Relaxed surfaces of CoMnO3 (R-3)

Miller indices refer to the conventional cell with roughly a = 4.9 Å, c = 13.7 Å. A slab's termination, or an adsorbate's site, needn't be the most stable one. Unless it was free, the lattice is the bulk crystal's, which may come from another functional.

A (0001) slab (6 Co, 6 Mn and 18 O atoms), relaxed in r2SCAN:
30
Lattice="4.9029 0 0 -2.4514 4.246 0 0 0 27.232" pbc="T T F"
Co 0 0 7.554
O 1.768 0.025 7.993
O 3.997 1.518 7.993
O 1.589 2.702 7.993
Mn 0 2.831 8.975
Mn 2.451 1.415 9.126
O 0.831 1.554 10.13
O -1.521 2.749 10.13
O 0.69 4.189 10.13
Co 0 0 10.987
Co 0 2.831 11.696
O 1.504 0.079 12.553
O 4.083 1.263 12.553
O 1.768 2.904 12.553
Mn 2.451 1.415 13.475
Mn 0 0 13.757
O 3.272 0.152 14.679
O 0.948 1.337 14.679
O 3.135 2.757 14.679
Co 0 2.831 15.536
Co 2.451 1.415 16.245
O -0.69 1.472 17.102
O 1.521 2.912 17.102
O -0.831 4.107 17.102
Mn 0 0 18.106
Mn 0 2.831 18.257
O 0.683 1.39 19.239
O -1.589 2.959 19.239
O 0.906 4.143 19.239
Co 2.451 1.415 19.678

A (10-17) slab (12 Co, 12 Mn and 36 O atoms), relaxed in r2SCAN:
60
Lattice="4.9029 0 0 -2.4514 10.901 0 0 0 25.5934" pbc="T T F"
O -1.452 8.369 7.275
O 0.912 9.419 7.593
Co 2.443 0.101 7.84
Mn -0.03 7.811 8.247
O 0.647 0.087 8.272
O -0.578 6.01 8.445
Mn 2.476 9.208 8.53
O 3.269 1.423 8.871
O 1.668 7.563 9.127
Co 2.667 5.94 9.311
O 0.779 2.62 9.401
Co 0.02 4.362 9.367
O -0.945 8.737 9.705
Mn -0.061 0.918 9.831
O 3.079 4.049 10.032
O 1.727 10.06 10.16
Mn 2.382 2.281 10.279
O 0.986 5.344 10.709
O 1.558 0.664 10.819
Co -0.015 9.814 10.985
Co 2.447 8.185 11.051
O 3.291 6.39 11.226
O 3.917 1.732 11.311
Mn 2.457 4.727 11.767
O 0.692 7.88 11.87
O 1.757 3.007 11.973
Mn 0.02 6.146 12.107
O -1.516 9.211 12.435
O -0.802 4.479 12.656
Co 2.47 1.179 12.825
Co -0.019 2.68 12.769
O 0.802 10.281 12.937
O 1.516 5.549 13.159
Mn -0.02 8.614 13.486
O 0.695 0.852 13.621
O -0.692 6.88 13.723
Mn 2.446 10.033 13.827
O 3.438 2.126 14.282
O 1.612 8.37 14.368
Co 2.456 6.575 14.542
Co 0.015 4.946 14.608
O 0.893 3.195 14.774
O -0.986 9.416 14.884
Mn 0.069 1.578 15.314
O 3.176 4.7 15.433
O 1.824 10.711 15.561
Mn 2.513 2.941 15.763
O 0.945 6.023 15.889
O 1.672 1.239 16.193
Co -0.02 10.398 16.226
Co 2.236 8.82 16.283
O 3.235 7.197 16.466
O 4.085 2.436 16.722
Mn 2.427 5.552 17.063
O 0.578 8.75 17.149
O 1.804 3.772 17.322
Mn 0.03 6.949 17.346
Co 0.008 3.758 17.753
O -0.912 5.341 18
O 1.452 6.391 18.318

A (01-12) slab (6 Co, 6 Mn and 18 O atoms), relaxed in r2SCAN:
30
Lattice="4.9029 0 0 0 5.3562 0 0 0 23.848" pbc="T T F"
O 0.626 3.451 7.181
O 1.54 0.859 7.347
Mn 4.839 1.749 7.604
Co 2.158 4.303 7.696
O 3.846 0.22 8.198
O 3.282 2.765 8.251
Mn 2.368 1.298 8.985
Co 4.878 4.07 9.039
O 0.809 2.184 9.461
O 1.69 4.932 9.561
O 3.133 1.293 10.743
O 4.063 4.065 10.86
Co 4.887 2.072 11.161
Mn 2.445 4.924 11.271
O 1.501 3.436 11.89
O 0.95 0.545 11.958
Mn 0.007 4.413 12.577
Co 2.467 1.909 12.687
O 3.292 5.272 12.988
O 4.222 2.688 13.104
O 0.761 4.405 14.287
O 1.643 1.796 14.387
Co 2.476 5.267 14.809
Mn 0.083 2.683 14.863
O 4.072 1.216 15.597
O 3.508 3.761 15.65
Mn 2.516 2.231 16.244
Co 0.293 5.034 16.152
O 0.911 3.122 16.501
O 1.825 0.53 16.667

A (10-14) slab (8 Co, 8 Mn and 24 O atoms), relaxed in r2SCAN:
40
Lattice="4.9029 0 0 0 7.2614 0 0 0 24.7025" pbc="T T F"
O 0.924 6.04 7.211
O 1.835 3.48 7.822
O 3.234 7.062 7.888
Mn 2.335 5.289 8.055
Co 2.467 1.54 8.266
Co 0.176 3.147 8.614
Mn 4.84 6.554 8.62
O 0.621 1.087 8.834
O 4.057 4.809 8.79
O 1.459 5.761 9.636
O 3.427 2.197 9.803
O 4.187 6.874 10.472
O 0.826 3.079 10.571
Mn 4.895 1.322 10.673
Co 4.897 4.863 10.836
Co 2.445 6.379 11.196
Mn 2.461 2.617 11.362
O 1.636 0.876 11.479
O 3.136 4.362 11.569
O 3.963 1.791 12.24
O 0.94 5.47 12.462
O 1.767 2.9 13.134
O 3.267 6.386 13.223
Mn 2.442 4.644 13.341
Co 2.458 0.882 13.507
Co 0.005 2.398 13.867
Mn 0.008 5.939 14.029
O 4.077 4.183 14.131
O 0.716 0.387 14.23
O 1.476 5.064 14.9
O 3.444 1.5 15.067
O 0.846 2.453 15.913
O 4.282 6.174 15.868
Mn 0.063 0.707 16.082
Co 4.727 4.114 16.088
Co 2.436 5.721 16.437
Mn 2.568 1.973 16.648
O 1.669 0.199 16.815
O 3.068 3.782 16.88
O 3.979 1.222 17.491
